Relaxed structures: Fm-3m Co(100) on I-42m Ag2BaGeS4(001)

8 cells of Co(100) on 1 of Ag2BaGeS4(001), with [010] along [010]; the film is strained by −2.7% and −2.7% in the plane and +3.0% along its normal. The learned potential PET-MAD placed the film on the substrate, for up to three pairs of terminations. DFT then relaxed up to 6 Å on each side of the interface, with the rest of the substrate held and the rest of the film rigid, and the same atoms of each slab alone.

The interface (Ag12Ba6Co56Ge6S24), relaxed in r2SCAN+rVV10:
104
Lattice="6.8125 0 0 0 6.8125 0 0 0 48" pbc="T T F"
S 1.258 1.415 6.718
S 5.536 5.429 6.705
Ag 6.803 3.42 6.801
Ge 6.805 0.008 7.883
Ba 3.406 3.408 8.144
S 5.498 1.253 9.216
S 1.311 5.57 9.199
Ag 0 3.415 9.905
Ag 3.403 0 10.014
S 2.094 2.119 10.788
S 4.715 4.698 10.789
Ba 0 0 12.018
Ge 3.406 3.406 12.018
S 4.7 2.113 13.269
S 2.113 4.7 13.269
Ag 3.406 0 14.018
Ag 0 3.406 14.018
S 1.293 1.293 14.768
S 5.519 5.519 14.768
Ge 0 0 16.019
Ba 3.406 3.406 16.019
S 5.519 1.293 17.27
S 1.293 5.519 17.27
Ag 3.406 0 18.019
Ag 0 3.406 18.019
S 2.113 2.113 18.768
S 4.7 4.7 18.768
Ba 0 0 20.019
Ge 3.406 3.406 20.019
S 4.7 2.113 21.27
S 2.113 4.7 21.27
Ag 3.406 0 22.02
Ag 0 3.406 22.02
S 1.293 1.293 22.769
S 5.519 5.519 22.769
Ge 0 0 24.02
Ba 3.406 3.406 24.02
S 5.453 1.365 25.08
S 1.28 5.538 25.323
Ag 0.103 3.387 26.116
Ag 3.435 6.718 26.099
S 2.294 2.121 26.791
S 4.694 4.525 26.789
Ba 6.488 0.332 27.675
Ag 1.853 4.979 28.242
Ge 3.679 3.139 28.421
S 0.07 3.182 29.086
S 3.647 6.757 29.087
Co 3.572 1.617 30.514
Co 1.884 3.276 30.488
Co 5.213 3.26 30.516
Co 3.554 4.946 30.491
Co 0.149 5.014 30.506
Co 1.817 6.682 30.506
Co 0.16 1.54 30.622
Co 5.29 6.668 30.623
Co 1.881 1.583 32.305
Co 5.247 4.949 32.307
Co 1.853 4.977 32.31
Co 5.251 1.579 32.352
Co 0.154 3.282 32.373
Co 3.548 3.282 32.381
Co 0.158 6.672 32.353
Co 3.547 6.676 32.373
Co 0.154 1.571 34.123
Co 3.553 1.567 34.139
Co 1.849 3.275 34.133
Co 5.263 3.277 34.139
Co 0.151 4.976 34.129
Co 3.555 4.981 34.133
Co 1.854 6.679 34.129
Co 5.259 6.676 34.123
Co 1.853 1.571 35.938
Co 5.259 1.571 35.938
Co 0.15 3.274 35.938
Co 3.556 3.274 35.938
Co 1.853 4.977 35.938
Co 5.259 4.977 35.938
Co 0.15 6.68 35.938
Co 3.556 6.68 35.938
Co 0.15 1.571 37.741
Co 3.556 1.571 37.741
Co 1.853 3.274 37.741
Co 5.259 3.274 37.741
Co 0.15 4.977 37.741
Co 3.556 4.977 37.741
Co 1.853 6.68 37.741
Co 5.259 6.68 37.741
Co 1.853 1.571 39.545
Co 5.259 1.571 39.545
Co 0.15 3.274 39.545
Co 3.556 3.274 39.545
Co 1.853 4.977 39.545
Co 5.259 4.977 39.545
Co 0.15 6.68 39.545
Co 3.556 6.68 39.545
Co 0.15 1.571 41.349
Co 3.556 1.571 41.349
Co 1.853 3.274 41.349
Co 5.259 3.274 41.349
Co 0.15 4.977 41.349
Co 3.556 4.977 41.349
Co 1.853 6.68 41.349
Co 5.259 6.68 41.349

The strained slab of Fm-3m Co(100) alone (Co56), relaxed in r2SCAN+rVV10:
56
Lattice="6.8125 0 0 0 6.8125 0 0 0 24" pbc="T T F"
Co 0.151 1.571 6.618
Co 3.557 1.571 6.618
Co 1.854 3.274 6.618
Co 5.26 3.274 6.618
Co 0.151 4.977 6.618
Co 3.557 4.977 6.618
Co 1.854 6.68 6.618
Co 5.26 6.68 6.618
Co 1.854 1.571 8.374
Co 5.26 1.571 8.374
Co 0.151 3.274 8.374
Co 3.557 3.274 8.374
Co 1.854 4.977 8.374
Co 5.26 4.977 8.374
Co 0.151 6.68 8.374
Co 3.557 6.68 8.374
Co 0.151 1.571 10.194
Co 3.557 1.571 10.194
Co 1.854 3.274 10.194
Co 5.26 3.274 10.194
Co 0.151 4.977 10.194
Co 3.557 4.977 10.194
Co 1.854 6.68 10.194
Co 5.26 6.68 10.194
Co 1.854 1.571 12
Co 5.26 1.571 12
Co 0.151 3.274 12
Co 3.557 3.274 12
Co 1.854 4.977 12
Co 5.26 4.977 12
Co 0.151 6.68 12
Co 3.557 6.68 12
Co 0.151 1.571 13.804
Co 3.557 1.571 13.804
Co 1.854 3.274 13.804
Co 5.26 3.274 13.804
Co 0.151 4.977 13.804
Co 3.557 4.977 13.804
Co 1.854 6.68 13.804
Co 5.26 6.68 13.804
Co 1.854 1.571 15.608
Co 5.26 1.571 15.608
Co 0.151 3.274 15.608
Co 3.557 3.274 15.608
Co 1.854 4.977 15.608
Co 5.26 4.977 15.608
Co 0.151 6.68 15.608
Co 3.557 6.68 15.608
Co 0.151 1.571 17.412
Co 3.557 1.571 17.412
Co 1.854 3.274 17.412
Co 5.26 3.274 17.412
Co 0.151 4.977 17.412
Co 3.557 4.977 17.412
Co 1.854 6.68 17.412
Co 5.26 6.68 17.412
